Relaxed point defects in Ag7PSe6 (P213)

Each is one defect in a periodic cell, named by the atoms that it adds and removes. Nearby atoms may have rearranged, and its site needn't be the most stable one. Unless it was free, the lattice is the bulk crystal's, which may come from another functional.

One Se vacancy (Ag28P4Se23, charge +2), loosely relaxed in r2SCAN:
55
Lattice="10.8313 0 0 0 10.8313 0 0 0 10.8313" pbc="T T T"
Ag 5.596 2.21 0.149
Se 5.653 10.462 0.119
Ag 2.667 5.368 0.322
Ag 9.657 7.713 0.747
Se 9.365 1.447 1.39
Se 1.408 9.426 1.42
Se 4.176 7.109 1.536
Ag 7.101 8.904 1.542
Se 6.816 4.072 1.58
Ag 0.286 5.561 2.278
Ag 5.459 0.262 2.622
P 8.231 2.8 2.741
P 2.732 8.362 2.802
Ag 10.755 10.769 3.046
Ag 3.372 4.983 3.14
Ag 6.353 6.376 3.068
Se 8.625 7.662 3.116
Se 9.566 4.138 3.918
Se 1.599 6.913 4.098
Ag 8.089 9.993 4.059
Se 7.04 1.572 4.194
Se 3.948 9.608 4.16
Se 5.117 5.047 5.153
Ag 10.437 8.276 5.213
Ag 0.23 2.601 5.431
Ag 7.74 5.526 5.469
Se 10.505 0.065 5.623
Ag 5.505 7.642 5.579
Ag 2.25 0.133 5.662
Ag 6.438 3.008 6.372
Ag 3.148 6.294 6.551
Se 4.076 1.575 6.837
Se 6.982 9.429 6.786
Se 1.554 4.165 7.035
Ag 8.965 1.447 7.138
Se 9.442 6.698 7.056
Se 3.056 8.63 7.64
Ag 5.601 5.387 7.794
Ag 0.658 9.61 7.84
Ag 9.981 4.066 8.08
P 2.776 2.715 8.235
P 8.094 8.094 8.171
Ag 5.169 10.58 8.327
Se 7.689 3.032 8.636
Ag 1.592 7.077 8.983
Se 1.404 1.385 9.344
Se 6.762 6.943 9.539
Se 9.403 9.363 9.469
Se 4.111 3.89 9.583
Ag 7.893 0.699 9.786
Ag 4.228 8.124 9.871
Ag 8.395 5.017 10.513
Se 0.155 5.633 10.53
Ag 3.101 10.765 10.665
Ag 10.771 3.052 10.764

One Se vacancy (Ag28P4Se23, charge -2), loosely relaxed in r2SCAN:
55
Lattice="10.8313 0 0 0 10.8313 0 0 0 10.8313" pbc="T T T"
Ag 5.513 2.549 0.106
Ag 0.132 3.276 0.209
Se 5.696 10.746 0.194
Ag 9.616 7.817 0.667
Ag 3.193 0.043 0.8
Ag 2.582 4.636 1.033
Se 9.419 1.508 1.165
Se 7.002 4.242 1.445
Se 3.957 6.903 1.459
Se 1.248 9.294 1.48
Ag 7.064 9.125 1.561
Se 2.273 2.304 2.229
Ag 10.822 5.615 2.223
P 8.143 2.706 2.688
Ag 4.72 1.531 2.76
P 2.652 8.162 2.818
Ag 6.197 6.478 2.927
Ag 10.8 0.219 3.014
Se 8.539 7.682 3.022
Ag 3.55 3.908 3.76
Se 9.671 3.932 3.846
Se 3.985 9.572 3.892
Ag 8.222 10.096 3.975
Se 1.477 6.798 4.121
Se 6.331 0.867 4.579
Ag 1.14 2.437 4.667
Ag 10.366 8.397 5.082
Se 5.249 5.187 5.165
Ag 7.905 5.266 5.253
Ag 5.27 7.803 5.501
Se 10.634 0.159 5.645
Ag 2.457 10.808 5.671
Ag 6.504 2.827 6.225
Ag 2.98 6.192 6.526
Se 6.964 9.453 6.696
Se 1.481 3.972 6.868
Se 9.362 6.702 6.931
Se 3.997 1.602 7.018
Ag 9.085 1.66 6.977
Se 3.234 8.609 7.663
Ag 0.722 9.3 7.679
Ag 5.502 5.187 7.8
P 8.03 8.089 8.073
Ag 10.088 4.187 8.204
P 2.503 2.58 8.409
Ag 5.418 10.757 8.412
Se 7.727 3.13 8.527
Ag 1.997 7.03 9.122
Se 9.429 9.363 9.327
Se 6.722 6.92 9.438
Se 3.86 4.038 9.529
Ag 8.036 0.793 9.677
Ag 4.353 8.505 10.094
Ag 8.562 5.206 10.421
Se 0.315 5.767 10.457

One Ag vacancy (Ag27P4Se24, charge -1), relaxed in r2SCAN:
55
Lattice="10.8313 0 0 0 10.8313 0 0 0 10.8313" pbc="T T T"
Ag 0.244 3.007 0.208
Se 5.598 10.592 0.245
Ag 2.96 0.229 0.311
Ag 9.647 7.762 0.781
Ag 2.53 4.608 1.149
Se 9.268 1.459 1.322
Se 3.975 6.843 1.412
Se 1.306 9.261 1.449
Se 6.798 4.123 1.498
Ag 7.09 9.127 1.668
Se 2.327 2.332 2.329
Ag 10.763 5.477 2.377
Ag 4.646 1.259 2.457
P 8.11 2.784 2.695
P 2.686 8.118 2.755
Ag 0.283 0.356 2.947
Ag 6.179 6.512 2.965
Se 8.53 7.699 3.129
Se 4.023 9.452 3.903
Se 6.835 1.447 3.968
Se 9.441 3.93 4.038
Se 1.513 6.806 4.105
Ag 8.487 10.143 4.06
Ag 1.29 2.518 4.664
Se 5.045 5.065 5.043
Ag 10.613 8.407 5.277
Ag 7.635 5.577 5.377
Ag 2.412 10.727 5.527
Se 10.609 0.22 5.592
Ag 5.401 7.643 5.578
Ag 6.486 2.984 6.175
Ag 3.021 6.2 6.536
Se 6.955 9.434 6.742
Se 4.097 1.524 6.826
Se 1.442 3.997 6.862
Se 9.393 6.72 6.966
Ag 9.156 1.665 7.081
Ag 5.608 5.385 7.622
Se 3.107 8.563 7.676
Ag 0.731 9.658 7.818
P 8.083 8.113 8.121
P 2.751 2.705 8.153
Ag 10.082 4.186 8.399
Ag 5.307 10.686 8.445
Se 7.694 3.098 8.519
Ag 1.693 7.103 9.126
Se 1.422 1.342 9.29
Se 6.694 6.965 9.434
Se 9.39 9.387 9.427
Se 3.917 4.05 9.478
Ag 7.865 0.763 9.71
Ag 4.163 8.446 10.073
Ag 8.437 5.251 10.589
Se 0.236 5.637 10.584
Ag 5.556 2.378 10.686

One interstitial Se atom (Ag28P4Se25, charge -2), loosely relaxed in r2SCAN:
57
Lattice="10.8313 0 0 0 10.8313 0 0 0 10.8313" pbc="T T T"
Ag 0.153 3.03 0.023
Ag 2.929 0.324 0.097
Se 7.322 7.043 0.124
Se 5.565 10.549 0.274
Ag 9.918 8.084 0.581
Ag 2.502 4.702 1.139
Se 9.246 1.449 1.374
Se 3.989 6.927 1.526
Se 1.332 9.349 1.5
Ag 7.674 9.582 1.523
Se 6.72 3.991 1.638
Se 2.182 2.311 2.276
Ag 4.485 1.043 2.506
Ag 10.714 5.565 2.547
P 8.071 2.7 2.789
P 2.676 8.19 2.825
Ag 6.389 6.54 2.854
Ag 0.065 0.219 3.047
Se 8.707 7.719 3.086
Ag 3.756 3.705 3.61
Se 6.796 1.29 3.999
Se 3.991 9.531 4.009
Se 9.416 3.853 4.127
Se 1.592 6.824 4.194
Ag 8.385 10.027 4.282
Ag 1.304 2.375 4.769
Se 5.205 5.128 5.077
Ag 10.49 8.299 5.172
Ag 7.793 5.565 5.328
Ag 5.463 7.722 5.346
Se 10.639 0.174 5.657
Ag 2.402 10.612 5.837
Ag 6.63 2.496 6.274
Ag 3.255 6.217 6.568
Se 6.842 9.568 6.578
Se 4.024 1.618 6.892
Se 1.503 4.097 6.853
Se 9.255 6.862 7.067
Ag 9.337 1.651 7.253
Ag 5.792 4.802 7.612
Se 3.037 8.535 7.714
Ag 0.517 9.11 7.759
Ag 10.094 4.424 8.235
P 7.909 8.37 8.183
P 2.659 2.765 8.285
Ag 5.266 10.731 8.462
Se 7.756 3.117 8.578
Se 6.144 7.076 8.894
Ag 1.749 6.866 9.112
Se 1.128 1.215 9.252
Se 3.961 4.148 9.506
Se 9.971 10.127 9.672
Ag 7.773 0.71 9.756
Ag 3.956 8.495 10.181
Ag 8.575 4.712 10.645
Ag 5.329 2.294 10.751
Se 0.26 5.656 10.753

One interstitial Se atom (Ag28P4Se25, charge -1, atomic moments summing to 0.8 μB), loosely relaxed in r2SCAN:
57
Lattice="10.8313 0 0 0 10.8313 0 0 0 10.8313" pbc="T T T"
Ag 0.164 3.004 0.035
Se 7.419 7.212 0.277
Se 5.64 10.471 0.297
Ag 10.003 7.989 0.614
Ag 2.512 4.593 1.199
Se 9.249 1.5 1.432
Se 3.905 6.876 1.445
Se 1.302 9.372 1.444
Ag 8.055 9.86 1.531
Se 6.695 3.977 1.6
Se 2.188 2.234 2.294
Ag 4.515 1.002 2.396
Ag 10.583 5.587 2.483
P 8.025 2.738 2.829
Ag 6.274 6.574 2.808
P 2.622 8.15 2.77
Ag 0.026 0.142 3.081
Se 8.596 7.772 3.111
Ag 3.789 3.587 3.651
Se 3.952 9.495 3.923
Se 6.748 1.336 4.031
Se 9.366 3.907 4.146
Se 1.52 6.803 4.133
Ag 8.324 10.052 4.399
Ag 1.258 2.392 4.748
Se 5.172 5.147 5.054
Ag 10.487 8.319 5.17
Ag 7.727 5.607 5.356
Ag 5.39 7.735 5.356
Se 10.607 0.199 5.695
Ag 2.386 10.612 5.73
Ag 6.677 2.353 6.419
Ag 3.182 6.184 6.518
Se 6.774 9.545 6.627
Se 3.993 1.612 6.84
Se 1.452 4.083 6.851
Se 9.225 6.878 7.056
Ag 9.378 1.677 7.369
Ag 5.793 4.779 7.57
Se 3.085 8.533 7.637
Ag 0.593 9.233 7.724
P 2.65 2.761 8.246
P 7.906 8.377 8.2
Ag 10.069 4.475 8.285
Ag 5.226 10.815 8.505
Se 7.764 3.157 8.661
Ag 1.726 6.918 9.017
Se 6.244 6.975 9.012
Se 1.161 1.219 9.248
Se 3.953 4.118 9.482
Se 9.979 10.082 9.691
Ag 7.798 0.716 9.762
Ag 4.069 8.433 10.074
Ag 5.346 2.217 10.651
Se 0.354 5.629 10.703
Ag 3.041 0.255 10.796
Ag 8.658 4.82 10.823

One interstitial Ag atom (Ag29P4Se24, charge +1), loosely relaxed in r2SCAN:
57
Lattice="10.8313 0 0 0 10.8313 0 0 0 10.8313" pbc="T T T"
Ag 3.166 0.176 0.001
Se 5.766 10.464 0.319
Ag 9.851 7.661 0.736
Ag 2.583 4.581 1.078
Se 9.388 1.605 1.315
Se 1.346 9.338 1.324
Se 6.814 4.09 1.397
Se 3.993 6.841 1.381
Ag 8.439 9.989 1.416
Se 2.27 2.242 2.237
Ag 4.654 1.167 2.342
Ag 0.013 5.376 2.3
P 2.631 8.112 2.638
P 8.1 2.843 2.7
Ag 6.253 6.281 2.881
Ag 6.178 9.112 2.881
Ag 0.122 0.132 2.995
Se 8.453 7.837 2.967
Ag 3.743 3.695 3.647
Se 3.822 9.526 3.923
Se 6.805 1.547 3.98
Se 9.476 3.968 4.01
Se 1.495 6.821 4.026
Ag 8.387 10.164 4.421
Ag 1.236 2.452 4.635
Se 5.157 5.172 5.142
Ag 10.629 8.436 5.165
Ag 7.764 5.547 5.346
Ag 5.378 7.781 5.459
Se 10.646 0.245 5.628
Ag 2.418 10.777 5.759
Ag 6.57 2.992 6.233
Ag 3.044 6.253 6.53
Se 4.164 1.584 6.814
Se 1.493 4.033 6.806
Se 6.906 9.465 6.778
Se 9.429 6.779 6.898
Ag 9.164 1.694 7.081
Se 3.18 8.599 7.647
Ag 5.597 5.296 7.76
Ag 0.743 9.532 7.8
P 2.761 2.733 8.117
P 8.094 8.113 8.088
Ag 10.09 4.274 8.243
Ag 5.256 10.771 8.54
Se 7.74 3.131 8.559
Ag 1.779 7.117 9.095
Se 1.442 1.328 9.216
Se 6.753 6.957 9.421
Se 9.434 9.378 9.373
Se 3.933 4.034 9.489
Ag 7.9 0.754 9.654
Ag 4.324 8.369 10.007
Ag 8.518 5.224 10.547
Se 0.319 5.631 10.514
Ag 5.494 2.2 10.551
Ag 0.283 3.039 10.826

Se in place of one Ag atom (Ag27P4Se25, charge +3), loosely relaxed in r2SCAN:
56
Lattice="10.8313 0 0 0 10.8313 0 0 0 10.8313" pbc="T T T"
Ag 0.061 3.08 0.034
Ag 2.923 0.013 0.127
Se 5.545 10.649 0.343
Ag 9.551 7.929 0.836
Se 9.25 1.462 1.279
Ag 2.325 4.673 1.333
Se 3.909 6.822 1.447
Se 6.771 4.126 1.453
Se 1.231 9.265 1.507
Ag 7.007 9.156 1.783
Se 2.02 1.976 1.977
Ag 4.701 1.441 2.23
Ag 10.472 5.692 2.474
P 8.079 2.792 2.659
P 2.647 8.125 2.81
Ag 6.157 6.542 2.929
Ag 0.01 0.199 3.025
Se 8.485 7.727 3.218
Se 3.456 3.423 3.409
Se 6.774 1.434 3.897
Se 4.017 9.461 3.897
Se 9.404 3.874 4.047
Se 1.449 6.812 4.145
Ag 8.4 10.106 4.374
Ag 1.541 2.223 4.731
Se 5.05 5.075 5.028
Ag 7.668 5.627 5.309
Ag 0.046 8.586 5.47
Se 10.705 0.375 5.613
Ag 5.389 7.676 5.596
Ag 2.437 10.389 5.831
Ag 6.462 2.958 6.13
Ag 2.985 6.164 6.458
Se 4.122 1.47 6.843
Se 1.466 3.929 6.81
Se 6.955 9.46 6.775
Se 9.444 6.783 6.909
Ag 9.185 1.891 6.963
Ag 5.589 5.344 7.662
Se 3.243 8.46 7.719
P 8.132 8.121 8.115
P 2.785 2.686 8.157
Ag 0.914 9.558 8.175
Ag 10.109 4.457 8.336
Se 7.696 3.252 8.452
Ag 5.489 0.026 8.554
Ag 1.835 6.86 9.064
Se 1.4 1.337 9.274
Se 6.759 6.957 9.425
Se 9.434 9.403 9.442
Se 3.896 4.036 9.505
Ag 8.198 0.906 9.552
Ag 4.327 8.366 10.121
Ag 5.811 2.369 10.395
Ag 8.517 5.273 10.695
Se 0.303 5.671 10.714

Se in place of one Ag atom (Ag27P4Se25, charge +1, atomic moments summing to 1.5 μB), loosely relaxed in r2SCAN:
56
Lattice="10.8313 0 0 0 10.8313 0 0 0 10.8313" pbc="T T T"
Se 5.589 10.564 0.24
Ag 2.999 0.276 0.32
Ag 9.53 7.795 0.756
Ag 2.471 4.685 1.1
Se 9.231 1.398 1.314
Se 4.014 6.884 1.418
Se 1.317 9.265 1.434
Se 6.819 4.099 1.533
Ag 7.07 9.181 1.782
Se 1.764 2.107 1.992
Ag 10.705 5.681 2.423
Ag 4.849 1.052 2.486
P 8.164 2.78 2.714
P 2.716 8.164 2.748
Ag 6.225 6.51 2.934
Ag 0.004 0.045 3.038
Se 3.427 3.216 3.238
Se 8.556 7.721 3.171
Se 4.033 9.525 3.916
Se 9.539 3.94 4.005
Se 6.946 1.479 4.084
Se 1.579 6.855 4.131
Ag 8.375 10.041 4.364
Ag 1.287 2.397 4.712
Se 5.137 5.103 5.074
Ag 7.746 5.607 5.334
Ag 10.794 8.53 5.323
Ag 5.439 7.688 5.543
Se 10.664 0.322 5.654
Ag 2.451 10.625 5.702
Ag 6.531 3.046 6.239
Ag 3.088 6.19 6.505
Se 6.967 9.436 6.777
Se 4.129 1.56 6.856
Se 1.489 4.023 6.864
Se 9.479 6.791 6.935
Ag 9.15 1.736 7.119
Ag 5.664 5.429 7.654
Se 3.157 8.542 7.665
Ag 0.811 9.683 7.963
P 8.142 8.114 8.138
P 2.763 2.717 8.178
Ag 10.048 4.345 8.236
Ag 5.316 10.708 8.444
Se 7.7 3.157 8.587
Ag 1.69 7.034 9.028
Se 1.404 1.349 9.278
Se 9.427 9.417 9.44
Se 3.913 4.042 9.544
Se 6.774 6.968 9.457
Ag 7.888 0.776 9.681
Ag 4.132 8.434 10.07
Ag 8.486 5.165 10.604
Se 0.269 5.685 10.639
Ag 5.562 2.347 10.701
Ag 10.783 3.075 10.803

Se in place of one Ag atom (Ag27P4Se25, charge +2, atomic moments summing to 0.8 μB), loosely relaxed in r2SCAN:
56
Lattice="10.8313 0 0 0 10.8313 0 0 0 10.8313" pbc="T T T"
Se 5.558 10.554 0.198
Ag 2.973 0.26 0.345
Ag 9.493 7.841 0.733
Ag 2.421 4.689 1.155
Se 9.21 1.404 1.313
Se 3.977 6.875 1.419
Se 6.802 4.098 1.517
Se 1.295 9.281 1.468
Ag 7.04 9.202 1.772
Se 1.594 2.136 2.044
Ag 10.593 5.772 2.45
Ag 4.865 1.026 2.454
P 8.148 2.799 2.721
P 2.698 8.166 2.767
Ag 6.206 6.499 2.935
Ag 10.795 0.049 3.071
Se 3.403 3.198 3.115
Se 8.528 7.74 3.16
Se 4.049 9.518 3.906
Se 9.512 3.957 4.015
Se 6.94 1.479 4.077
Se 1.567 6.848 4.14
Ag 8.38 10.038 4.4
Ag 1.365 2.365 4.717
Se 5.146 5.071 5.076
Ag 7.742 5.619 5.354
Ag 0.033 8.585 5.353
Ag 5.446 7.654 5.543
Se 10.686 0.364 5.672
Ag 2.459 10.554 5.731
Ag 6.545 3.021 6.246
Ag 3.107 6.158 6.477
Se 4.131 1.546 6.826
Se 1.495 3.997 6.833
Se 6.983 9.41 6.755
Se 9.528 6.792 6.915
Ag 9.152 1.758 7.137
Ag 5.702 5.433 7.66
Se 3.181 8.509 7.655
Ag 0.882 9.704 8.044
P 8.192 8.108 8.12
P 2.784 2.71 8.164
Ag 10.061 4.364 8.227
Ag 5.348 10.7 8.404
Se 7.702 3.181 8.602
Ag 1.689 6.977 8.969
Se 1.425 1.364 9.303
Se 9.454 9.442 9.417
Se 3.908 4.055 9.52
Se 6.837 6.976 9.464
Ag 7.893 0.783 9.68
Ag 4.122 8.397 10.07
Ag 8.531 5.145 10.634
Ag 5.557 2.341 10.665
Se 0.309 5.694 10.673
Ag 10.758 3.094 10.807

Se in place of one P atom (Ag28P3Se25, charge +1), relaxed in r2SCAN:
56
Lattice="10.8313 0 0 0 10.8313 0 0 0 10.8313" pbc="T T T"
Ag 0.168 3.027 0.085
Se 5.655 10.608 0.242
Ag 3.027 0.126 0.257
Ag 9.583 7.799 0.746
Ag 2.448 4.68 1.181
Se 9.352 1.436 1.327
Se 3.962 6.891 1.408
Se 1.277 9.281 1.393
Se 6.844 4.143 1.493
Ag 7.144 9.167 1.701
Se 2.283 2.301 2.279
Ag 4.668 1.241 2.431
Ag 10.728 5.644 2.428
P 8.14 2.765 2.654
P 2.675 8.211 2.72
Ag 6.197 6.611 2.848
Ag 0.095 0.099 3.053
Se 8.567 7.698 3.154
Ag 3.731 3.764 3.702
Se 3.979 9.605 3.847
Se 6.867 1.467 3.955
Se 9.574 3.835 3.958
Se 1.569 6.866 4.096
Ag 8.387 10.039 4.34
Ag 1.35 2.259 4.699
Se 5.216 5.227 5.139
Ag 7.846 5.439 5.094
Ag 5.07 7.82 5.449
Ag 10.71 8.417 5.427
Se 10.641 0.199 5.699
Ag 2.444 10.525 5.829
Ag 6.497 2.932 6.163
Ag 2.928 6.136 6.536
Se 6.752 9.466 6.589
Se 1.47 3.918 6.832
Se 9.508 6.499 6.809
Se 4.125 1.531 6.869
Ag 9.088 1.676 7.084
Se 3.082 8.489 7.722
Ag 5.481 5.251 7.76
Se 8.159 8.108 8.011
Ag 0.725 9.632 8.087
P 2.78 2.705 8.207
Ag 10.104 4.184 8.291
Se 7.676 3.209 8.507
Ag 5.465 10.772 8.474
Ag 1.565 7.008 9.036
Se 1.471 1.344 9.344
Se 6.645 6.933 9.408
Se 3.888 4.078 9.554
Se 9.418 9.597 9.636
Ag 7.982 0.954 9.784
Ag 4.281 8.449 10.045
Ag 8.408 5.311 10.541
Se 0.188 5.623 10.621
Ag 5.558 2.388 10.69

Ag in place of one Se atom (Ag29P4Se23, charge +1), loosely relaxed in r2SCAN:
56
Lattice="10.8313 0 0 0 10.8313 0 0 0 10.8313" pbc="T T T"
Se 5.746 10.678 0.204
Ag 10.745 3.227 0.335
Ag 3.212 10.702 0.703
Ag 9.592 7.75 0.794
Ag 2.457 4.568 1.027
Se 9.335 1.352 1.382
Se 3.939 6.81 1.428
Se 1.24 9.239 1.45
Se 6.83 4.098 1.534
Ag 7.096 9.139 1.683
Se 2.289 2.218 2.208
Ag 4.819 1.521 2.352
Ag 10.77 5.486 2.352
P 8.17 2.765 2.706
P 2.652 8.095 2.762
Ag 6.142 6.576 2.934
Ag 0.207 0.163 3.104
Se 8.52 7.682 3.15
Ag 3.645 3.825 3.65
Se 3.968 9.488 3.85
Se 6.877 1.485 4.01
Se 9.541 3.876 4.042
Se 1.485 6.786 4.125
Ag 8.362 10.085 4.193
Ag 1.289 2.424 4.646
Se 5.135 5.207 5.184
Ag 7.773 5.55 5.187
Ag 10.538 8.4 5.21
Ag 5.255 7.819 5.535
Ag 2.46 10.697 5.633
Se 10.637 0.194 5.717
Ag 6.434 3.058 6.209
Ag 2.867 6.295 6.523
Se 6.961 9.448 6.748
Se 1.46 4.021 6.806
Se 4.067 1.555 6.876
Ag 9.005 1.735 6.89
Se 9.384 6.693 6.939
Se 3.203 8.625 7.721
Ag 5.29 5.367 7.841
Ag 0.751 9.428 7.826
P 8.07 8.08 8.079
P 2.571 2.573 8.207
Ag 10.099 4.234 8.32
Ag 5.406 10.793 8.44
Se 7.695 3.145 8.514
Ag 0.362 1.468 8.791
Ag 1.913 7.046 9.184
Se 6.695 6.949 9.417
Se 9.446 9.319 9.412
Se 3.813 3.932 9.516
Ag 8.34 0.856 9.612
Ag 4.354 8.437 10.102
Ag 5.738 2.416 10.497
Se 0.233 5.698 10.537
Ag 8.412 5.239 10.575

Ag in place of one Se atom (Ag29P4Se23, charge -1), relaxed in r2SCAN:
56
Lattice="10.8313 0 0 0 10.8313 0 0 0 10.8313" pbc="T T T"
Ag 5.532 2.409 0.066
Se 5.656 10.616 0.202
Ag 10.732 3.401 0.306
Se 10.116 0.981 0.393
Ag 3.088 0.133 0.638
Ag 9.499 7.83 0.728
Ag 2.454 4.676 1.026
Se 4.015 6.839 1.429
Se 1.283 9.3 1.508
Se 6.813 4.096 1.634
Ag 7.082 9.179 1.705
Se 2.309 2.329 2.26
Ag 10.717 5.495 2.383
P 8.206 2.555 2.629
Ag 4.701 1.344 2.716
P 2.675 8.125 2.733
Ag 10.705 0.494 2.903
Ag 6.253 6.504 2.898
Se 8.566 7.751 3.142
Ag 3.674 3.867 3.691
Se 3.984 9.51 3.868
Se 9.493 3.86 4
Se 1.537 6.791 4.11
Se 6.837 1.519 4.167
Ag 8.279 10.136 4.186
Ag 1.111 2.54 4.628
Se 5.152 5.229 5.212
Ag 7.778 5.486 5.187
Ag 10.611 8.376 5.307
Ag 5.267 7.807 5.431
Se 10.642 0.17 5.54
Ag 2.42 10.79 5.586
Ag 6.505 3.069 6.296
Ag 2.917 6.284 6.559
Se 6.954 9.336 6.679
Se 4.158 1.53 6.82
Se 1.52 3.975 6.862
Se 9.395 6.619 6.897
Ag 9.345 1.628 7.173
Se 3.136 8.673 7.697
Ag 5.372 5.265 7.854
Ag 0.709 9.564 7.922
P 8.08 7.998 8.043
P 2.688 2.525 8.182
Ag 10.185 4.223 8.354
Ag 5.39 10.659 8.382
Se 7.806 3.108 8.515
Ag 1.857 7.103 9.164
Se 9.324 9.339 9.319
Se 6.706 6.888 9.398
Ag 1.096 1.275 9.496
Se 3.855 3.903 9.532
Ag 7.814 0.816 9.74
Ag 4.298 8.409 10.075
Ag 8.369 5.083 10.572
Se 0.207 5.85 10.585

P in place of one Se atom (Ag28P5Se23, charge -1), relaxed in r2SCAN:
56
Lattice="10.8313 0 0 0 10.8313 0 0 0 10.8313" pbc="T T T"
Se 5.64 10.544 0.272
Ag 9.636 7.791 0.785
Ag 2.485 4.624 1.099
Se 9.305 1.484 1.272
Se 3.971 6.854 1.434
Se 1.342 9.303 1.399
Se 6.798 4.119 1.512
Ag 7.132 9.108 1.709
Se 2.269 2.294 2.287
Ag 4.617 1.177 2.375
Ag 10.756 5.593 2.418
P 8.129 2.761 2.663
P 2.674 8.167 2.741
Ag 0.144 0.239 2.929
Ag 6.193 6.579 2.952
Se 8.569 7.684 3.18
Ag 3.728 3.729 3.721
Se 6.832 1.445 3.95
Se 4.003 9.532 3.879
Se 9.499 3.888 3.992
Se 1.545 6.851 4.13
Ag 8.424 10.094 4.189
Ag 1.252 2.461 4.684
Se 5.18 5.202 5.177
Ag 7.801 5.498 5.276
Ag 10.765 8.444 5.473
Se 10.612 0.222 5.56
Ag 5.216 7.812 5.556
Ag 2.42 10.711 5.606
Ag 6.544 2.906 6.182
Ag 2.99 6.154 6.672
Se 4.109 1.551 6.828
Se 6.923 9.429 6.756
Se 1.462 3.968 6.869
Se 9.392 6.725 6.968
Ag 9.222 1.619 7.168
Se 3.039 8.551 7.681
Ag 5.535 5.182 7.801
P 8.053 8.095 8.114
Ag 0.83 10.062 8.063
P 2.661 2.585 8.237
Ag 10.059 4.253 8.274
Se 7.706 3.096 8.532
Ag 5.267 10.712 8.47
Ag 1.579 7.14 9.137
P 1.426 1.307 9.345
Se 6.682 6.926 9.421
Se 9.357 9.357 9.425
Se 3.873 4 9.525
Ag 7.866 0.748 9.729
Ag 4.219 8.368 10.018
Ag 8.439 5.245 10.591
Se 0.215 5.607 10.627
Ag 5.569 2.345 10.66
Ag 0.217 2.923 10.713
Ag 3.043 0.203 10.796
